Relaxed structures: Fm-3m PbF2(111) on I222 Ag2BaSnS4(100)

4 cells of PbF2(111) on 1 of Ag2BaSnS4(100), with [1-21] along [010]; the film is strained by −0.9% and −2.9% in the plane and +2.3% along its normal. The learned potential PET-MAD placed the film on the substrate, for up to three pairs of terminations. DFT then relaxed up to 6 Å on each side of the interface, with the rest of the substrate held and the rest of the film rigid, and the same atoms of each slab alone.

The interface (14 Ag, 7 Ba, 48 F, 24 Pb, 28 S and 7 Sn atoms), relaxed in r2SCAN+rVV10:
128
Lattice="7.1502 0 0 0 8.0893 0 0 0 57.6" pbc="T T F"
S 4.952 1.542 6.941
S 2.196 6.558 6.935
Sn 3.574 0.003 8.124
Ag 6.948 1.439 8.433
Ag 0.205 6.648 8.435
Ba 3.572 4.049 8.494
S 2.067 1.328 9.558
S 5.077 6.768 9.56
S 5.689 2.674 10.451
S 1.454 5.421 10.455
Ag 3.514 1.654 11.695
Sn 7.149 4.045 11.749
Ag 3.631 6.452 11.693
Ba 0 0.001 11.853
S 1.391 2.666 13.154
S 5.759 5.423 13.154
S 4.966 1.379 13.796
S 2.184 6.71 13.796
Sn 3.575 0 15.186
Ag 0 2.521 15.186
Ba 3.575 4.045 15.186
Ag 0 5.568 15.186
S 2.184 1.379 16.577
S 4.966 6.71 16.577
S 5.759 2.666 17.218
S 1.391 5.423 17.218
Ba 0 0 18.609
Ag 3.575 1.523 18.609
Sn 0 4.045 18.609
Ag 3.575 6.566 18.609
S 1.391 2.666 19.999
S 5.759 5.423 19.999
S 4.966 1.379 20.641
S 2.184 6.71 20.641
Sn 3.575 0 22.031
Ag 0 2.521 22.031
Ba 3.575 4.045 22.031
Ag 0 5.568 22.031
S 2.184 1.379 23.422
S 4.966 6.71 23.422
S 5.759 2.666 24.064
S 1.391 5.423 24.064
Ba 0.006 8.086 25.327
Ag 3.587 1.986 25.473
Sn 0.005 4.039 25.481
Ag 3.559 6.069 25.467
S 1.458 2.69 26.818
S 5.698 5.393 26.812
S 5.045 1.38 27.542
S 2.146 6.635 27.601
Ag 0.093 1.447 28.741
Ag 7.08 6.63 28.705
Sn 3.617 8.06 28.884
Ba 3.612 4.003 29.074
S 2.096 1.278 30.211
S 5.182 6.864 30.26
F 5.114 3.083 30.888
F 2.53 4.787 31.267
Pb 1.261 7.071 32.515
Pb 1.044 3.009 32.614
Pb 4.782 4.862 32.627
Pb 4.511 1.1 32.652
F 0.156 5.104 33.315
F 3.48 6.845 33.342
F 6.442 8.064 33.33
F 3.26 3.266 33.401
F 1.918 0.979 33.535
F 5.938 2.732 33.585
F 4.558 0.939 35.033
F 1.098 3.052 35.005
F 1.143 6.947 34.971
F 4.685 5.008 35.062
Pb 7.038 0.932 35.75
Pb 3.441 7.021 35.941
Pb 3.465 2.972 35.975
Pb 7.019 4.99 35.953
F 2.253 0.952 36.816
F 5.828 2.974 36.816
F 2.253 4.996 36.816
F 5.828 7.019 36.816
F 7.042 0.952 38.499
F 3.467 2.975 38.499
F 7.042 4.997 38.499
F 3.467 7.019 38.499
Pb 2.265 0.951 39.401
Pb 5.841 2.974 39.401
Pb 2.265 4.996 39.401
Pb 5.841 7.018 39.401
F 4.636 0.952 40.297
F 1.061 2.974 40.297
F 4.636 4.996 40.297
F 1.061 7.019 40.297
F 2.275 0.952 41.98
F 5.85 2.975 41.98
F 2.275 4.997 41.98
F 5.85 7.019 41.98
Pb 4.649 0.951 42.882
Pb 1.074 2.974 42.882
Pb 4.649 4.996 42.882
Pb 1.074 7.018 42.882
F 7.02 0.952 43.779
F 3.445 2.974 43.779
F 7.02 4.996 43.779
F 3.445 7.019 43.779
F 4.659 0.952 45.462
F 1.083 2.975 45.462
F 4.659 4.997 45.462
F 1.083 7.019 45.462
Pb 7.025 0.951 46.379
Pb 3.45 2.974 46.379
Pb 7.025 4.996 46.379
Pb 3.45 7.019 46.379
F 2.243 0.949 47.328
F 5.818 2.972 47.328
F 2.243 4.994 47.328
F 5.818 7.016 47.328
F 7.032 0.948 48.878
F 3.457 2.97 48.878
F 7.032 4.992 48.878
F 3.457 7.015 48.878
Pb 2.252 0.945 49.846
Pb 5.827 2.967 49.846
Pb 2.252 4.989 49.846
Pb 5.827 7.012 49.846
F 4.63 0.946 50.608
F 1.055 2.969 50.608
F 4.63 4.991 50.608
F 1.055 7.013 50.608

The strained slab of Fm-3m PbF2(111) alone (48 F and 24 Pb atoms), relaxed in r2SCAN+rVV10:
72
Lattice="7.1502 0 0 0 8.0893 0 0 0 32" pbc="T T F"
F 2.299 0.936 6.573
F 5.874 2.96 6.573
F 2.299 4.982 6.574
F 5.875 7.003 6.571
Pb 4.675 0.935 7.325
Pb 1.099 2.959 7.328
Pb 4.675 4.981 7.327
Pb 1.1 7.003 7.328
F 7.045 0.937 8.277
F 3.471 2.959 8.277
F 7.046 4.983 8.279
F 3.471 7.004 8.277
F 4.692 0.938 9.809
F 1.118 2.961 9.811
F 4.693 4.982 9.811
F 1.116 7.005 9.811
Pb 7.061 0.939 10.77
Pb 3.485 2.959 10.77
Pb 7.061 4.982 10.771
Pb 3.485 7.004 10.77
F 2.281 0.937 11.676
F 5.856 2.96 11.676
F 2.281 4.982 11.676
F 5.856 7.004 11.676
F 7.07 0.938 13.36
F 3.495 2.961 13.36
F 7.07 4.983 13.36
F 3.495 7.005 13.36
Pb 2.294 0.937 14.261
Pb 5.869 2.959 14.261
Pb 2.294 4.982 14.261
Pb 5.869 7.004 14.261
F 4.665 0.937 15.158
F 1.089 2.96 15.158
F 4.665 4.982 15.158
F 1.089 7.004 15.158
F 2.304 0.938 16.841
F 5.879 2.961 16.841
F 2.304 4.983 16.841
F 5.879 7.005 16.841
Pb 4.677 0.937 17.742
Pb 1.102 2.959 17.742
Pb 4.677 4.982 17.742
Pb 1.102 7.004 17.742
F 7.048 0.937 18.639
F 3.473 2.96 18.639
F 7.048 4.982 18.639
F 3.473 7.004 18.639
F 4.687 0.938 20.322
F 1.112 2.961 20.322
F 4.687 4.983 20.322
F 1.112 7.005 20.322
Pb 7.053 0.937 21.239
Pb 3.478 2.96 21.239
Pb 7.053 4.982 21.239
Pb 3.478 7.004 21.239
F 2.272 0.935 22.189
F 5.847 2.958 22.189
F 2.272 4.98 22.189
F 5.847 7.002 22.189
F 7.06 0.933 23.739
F 3.485 2.956 23.739
F 7.06 4.978 23.739
F 3.485 7 23.739
Pb 2.28 0.931 24.706
Pb 5.855 2.953 24.706
Pb 2.28 4.975 24.706
Pb 5.855 6.998 24.706
F 4.658 0.932 25.469
F 1.083 2.955 25.469
F 4.658 4.977 25.469
F 1.083 6.999 25.469
